Relaxed surfaces of RuMn4Al5 (P4/m)

Miller indices refer to the conventional cell with roughly a = 6.5 Å, c = 3.3 Å. A slab's termination, or an adsorbate's site, needn't be the most stable one. Unless it was free, the lattice is the bulk crystal's, which may come from another functional.

A (121) slab (50 Al, 40 Mn and 10 Ru atoms), relaxed in r2SCAN:
100
Lattice="9.7546 0 0 -3.2774 13.0255 0 0 0 23.1562" pbc="T T F"
Mn 8.511 2.534 7.057
Mn 1.303 3.853 7.084
Al 6.26 3.93 7.142
Mn 3.925 5.138 7.133
Mn 1.995 9.046 7.057
Al -0.256 10.443 7.142
Mn 4.541 10.365 7.084
Mn -2.591 11.651 7.133
Al 1.079 1.242 7.169
Mn 5.866 1.276 7.179
Al 3.543 2.475 7.184
Al -1.03 5.183 7.155
Al 1.62 6.433 7.182
Mn -0.65 7.789 7.179
Al 4.318 7.754 7.169
Al 6.782 8.988 7.184
Al 2.209 11.696 7.155
Al 4.858 12.945 7.182
Ru 6.498 6.465 7.468
Ru -0.018 12.977 7.468
Al 7.041 2.253 9.347
Al 0.525 8.766 9.347
Al 4.365 0.945 9.443
Mn 9.279 0.926 9.377
Ru 2.112 2.223 9.439
Al -0.101 3.546 9.381
Mn 4.753 3.525 9.351
Al 2.433 4.787 9.402
Mn 7.331 4.841 9.424
Mn 0.172 6.162 9.39
Al 5.037 6.158 9.444
Mn 2.763 7.439 9.377
Al 7.603 7.458 9.443
Ru 5.351 8.736 9.439
Mn -1.763 10.038 9.351
Al 3.138 10.059 9.381
Al 5.672 11.3 9.402
Mn 0.815 11.354 9.424
Al -1.479 12.671 9.444
Mn 3.41 12.675 9.39
Mn 5.649 1.789 11.514
Al 3.302 3.073 11.539
Mn 8.208 3.094 11.546
Mn -0.867 8.301 11.514
Mn 1.692 9.606 11.546
Al 6.541 9.585 11.539
Al 7.894 0.444 11.604
Mn 2.974 0.468 11.643
Al 0.729 1.812 11.552
Ru 1.054 4.385 11.578
Al 5.931 4.385 11.578
Al -1.195 5.697 11.617
Mn 3.654 5.676 11.61
Al 1.378 6.957 11.604
Mn 6.213 6.981 11.643
Al 3.968 8.325 11.552
Al -0.585 10.898 11.578
Ru 4.292 10.898 11.578
Mn -2.862 12.189 11.61
Al 2.044 12.21 11.617
Ru 6.511 0.034 13.717
Al 4.259 1.312 13.713
Al 6.825 2.611 13.712
Mn 4.531 3.928 13.732
Ru -0.005 6.547 13.717
Al 7.497 7.825 13.713
Al 0.309 9.124 13.712
Mn -1.985 10.441 13.732
Al 1.583 0.004 13.809
Mn 9.099 1.331 13.779
Mn 1.936 2.608 13.767
Al -0.326 3.983 13.755
Al 2.208 5.223 13.776
Mn 7.109 5.244 13.805
Al 4.821 6.517 13.809
Mn 2.583 7.843 13.779
Mn 5.174 9.12 13.767
Al 2.913 10.495 13.755
Al 5.447 11.736 13.776
Mn 0.593 11.757 13.805
Ru 5.364 2.305 15.689
Ru -1.152 8.818 15.689
Mn 2.757 0.981 15.977
Al 7.544 1.015 15.987
Al 0.488 2.337 15.975
Al 3.137 3.586 16.001
Mn 7.937 3.632 16.023
Al 5.602 4.84 16.014
Al -1.436 6.295 15.972
Al 1.028 7.528 15.987
Mn 5.996 7.493 15.977
Al 3.726 8.85 15.975
Mn 1.421 10.144 16.023
Al 6.376 10.099 16.001
Al -0.914 11.352 16.014
Al 1.803 12.807 15.972
Mn 0.805 4.917 16.072
Mn 3.351 6.236 16.099
Mn 4.043 11.43 16.072
Mn -3.165 12.749 16.099

A (310) slab (30 Al, 24 Mn and 6 Ru atoms), relaxed in r2SCAN:
60
Lattice="3.2644 0 0 0 20.5543 0 0 0 24.7856" pbc="T T F"
Mn 0 18.53 6.944
Mn 0 2.119 6.99
Mn 0 14.359 7.049
Mn 0 10.155 7.117
Al 1.632 12.266 7.132
Al 1.632 16.455 7.113
Al 1.632 0.038 7.241
Al 1.632 4.201 7.222
Al 1.632 8.049 7.319
Ru 0 6.113 7.559
Al 1.632 18.535 9.131
Al 1.632 2.004 9.195
Mn 0 12.27 9.229
Al 1.632 14.359 9.231
Mn 0 16.443 9.189
Al 1.632 10.23 9.287
Ru 0 20.538 9.32
Mn 0 4.12 9.391
Mn 0 8.204 9.441
Al 1.632 6.169 9.478
Al 1.632 16.384 11.213
Al 1.632 0.023 11.322
Mn 0 2.084 11.342
Al 1.632 12.357 11.316
Ru 0 14.363 11.258
Mn 0 18.501 11.265
Mn 0 10.261 11.378
Al 1.632 4.118 11.458
Mn 0 6.141 11.539
Al 1.632 8.194 11.523
Mn 0 16.47 13.248
Al 1.632 14.417 13.264
Al 1.632 18.493 13.329
Mn 0 12.35 13.408
Mn 0 20.527 13.444
Al 1.632 2.034 13.465
Mn 0 4.11 13.522
Ru 0 8.248 13.529
Al 1.632 10.254 13.47
Al 1.632 6.227 13.574
Mn 0 14.407 15.345
Al 1.632 16.443 15.309
Mn 0 18.491 15.396
Ru 0 2.073 15.466
Al 1.632 12.381 15.499
Al 1.632 0.052 15.591
Mn 0 6.168 15.598
Al 1.632 8.252 15.556
Mn 0 10.341 15.558
Al 1.632 4.076 15.656
Ru 0 16.497 17.228
Al 1.632 2.019 17.546
Al 1.632 14.562 17.468
Al 1.632 18.41 17.564
Al 1.632 6.156 17.674
Mn 0 8.252 17.738
Al 1.632 10.345 17.655
Mn 0 12.456 17.668
Mn 0 4.081 17.843
Mn 0 20.492 17.797

A (100) slab (20 Al, 16 Mn and 4 Ru atoms), relaxed in r2SCAN with the first 16 atoms held:
40
Lattice="3.2644 0 0 0 12.9997 0 0 0 26.7153" pbc="T T F"
Ru 0 0 11.096
Ru 0 6.5 11.096
Al 1.632 1.91 11.726
Al 1.632 8.41 11.726
Mn 0 3.886 12.408
Mn 0 10.386 12.408
Al 1.632 5.869 13.005
Al 1.632 12.369 13.005
Mn 0 1.312 13.71
Mn 0 7.812 13.71
Al 1.632 3.25 14.346
Al 1.632 9.75 14.346
Mn 0 5.187 14.981
Mn 0 11.687 14.981
Al 1.632 0.631 15.686
Al 1.632 7.131 15.686
Mn 0 1.224 7.111
Mn 0 7.724 7.111
Al 1.632 3.203 7.807
Al 1.632 9.703 7.807
Mn 0 5.223 8.297
Mn 0 11.723 8.297
Al 1.632 0.652 9.182
Al 1.632 7.151 9.182
Mn 0 2.641 9.807
Mn 0 9.14 9.807
Al 1.632 4.611 10.405
Al 1.632 11.111 10.405
Mn 0 2.598 16.268
Mn 0 9.097 16.268
Al 1.632 4.546 17
Al 1.632 11.046 17
Ru 0 0.014 17.583
Ru 0 6.514 17.583
Al 1.632 1.9 18.253
Al 1.632 8.4 18.253
Mn 0 3.804 19.079
Mn 0 10.304 19.079
Al 1.632 5.782 19.407
Al 1.632 12.282 19.407

A (110) slab (20 Al, 16 Mn and 4 Ru atoms), relaxed in r2SCAN:
40
Lattice="3.2644 0 0 0 9.1921 0 0 0 31.8474" pbc="T T F"
Mn 0 3.751 7.064
Al 1.632 8.3 7.301
Mn 0 6.399 7.901
Al 1.632 1.852 8.085
Ru 0 0.053 9
Al 1.632 4.635 9.009
Al 1.632 7.375 9.857
Mn 0 2.806 9.969
Al 1.632 0.944 10.816
Mn 0 5.532 10.856
Al 1.632 3.696 11.838
Mn 0 8.279 11.751
Mn 0 1.821 12.716
Al 1.632 6.402 12.722
Ru 0 4.605 13.635
Al 1.632 9.186 13.607
Al 1.632 2.805 14.538
Mn 0 7.379 14.542
Mn 0 0.915 15.436
Al 1.632 5.506 15.426
Mn 0 3.681 16.412
Al 1.632 8.283 16.421
Al 1.632 1.791 17.31
Mn 0 6.409 17.305
Al 1.632 4.602 18.24
Ru 0 9.184 18.212
Mn 0 2.775 19.132
Al 1.632 7.386 19.126
Al 1.632 0.9 20.01
Mn 0 5.509 20.096
Al 1.632 3.652 21.032
Mn 0 8.256 20.991
Mn 0 1.79 21.879
Al 1.632 6.413 21.991
Ru 0 4.543 22.847
Al 1.632 9.153 22.838
Al 1.632 2.744 23.762
Mn 0 7.389 23.946
Al 1.632 5.488 24.547
Mn 0 0.844 24.783

A (210) slab (40 Al, 32 Mn and 8 Ru atoms), relaxed in r2SCAN with the first 32 atoms held:
80
Lattice="3.2644 0 0 0 29.0681 0 0 0 25.6945" pbc="T T F"
Al 1.632 13.081 10.654
Al 1.632 27.615 10.654
Mn 0 11.063 10.951
Mn 0 25.597 10.951
Al 1.632 9.01 11.19
Al 1.632 23.544 11.19
Mn 0 6.969 11.543
Mn 0 21.503 11.543
Al 1.632 4.897 11.817
Al 1.632 19.431 11.817
Ru 0 2.907 12.107
Ru 0 17.441 12.107
Al 1.632 0.917 12.397
Al 1.632 15.451 12.397
Mn 0 13.378 12.671
Mn 0 27.913 12.671
Al 1.632 11.337 13.024
Al 1.632 25.871 13.024
Mn 0 9.284 13.263
Mn 0 23.818 13.263
Al 1.632 7.267 13.56
Al 1.632 21.801 13.56
Mn 0 5.25 13.858
Mn 0 19.784 13.858
Al 1.632 3.197 14.097
Al 1.632 17.731 14.097
Mn 0 1.156 14.45
Mn 0 15.69 14.45
Al 1.632 13.617 14.724
Al 1.632 28.151 14.724
Ru 0 11.627 15.014
Ru 0 26.161 15.014
Mn 0 6.383 7.234
Mn 0 20.917 7.234
Al 1.632 8.376 7.283
Al 1.632 22.91 7.283
Al 1.632 4.387 7.711
Al 1.632 18.921 7.711
Mn 0 2.328 7.945
Mn 0 16.862 7.945
Al 1.632 0.288 8.28
Al 1.632 14.822 8.28
Mn 0 12.763 8.5
Mn 0 27.297 8.5
Al 1.632 10.703 8.885
Al 1.632 25.237 8.885
Ru 0 8.732 9.214
Ru 0 23.266 9.214
Al 1.632 6.698 9.435
Al 1.632 21.232 9.435
Mn 0 4.664 9.778
Mn 0 19.198 9.778
Al 1.632 2.615 10.099
Al 1.632 17.149 10.099
Mn 0 0.56 10.361
Mn 0 15.094 10.361
Al 1.632 9.64 15.403
Al 1.632 24.174 15.403
Mn 0 7.539 15.594
Mn 0 22.073 15.594
Al 1.632 5.509 15.867
Al 1.632 20.043 15.867
Mn 0 3.48 16.145
Mn 0 18.014 16.145
Al 1.632 1.454 16.482
Al 1.632 15.988 16.482
Al 1.632 11.877 17.042
Mn 0 13.954 16.951
Al 1.632 26.412 17.042
Mn 0 28.488 16.951
Mn 0 9.84 17.609
Mn 0 24.374 17.609
Ru 0 5.752 17.742
Al 1.632 7.717 17.747
Ru 0 20.286 17.742
Al 1.632 22.251 17.747
Al 1.632 3.856 18.262
Al 1.632 18.39 18.262
Mn 0 1.736 18.597
Mn 0 16.27 18.597
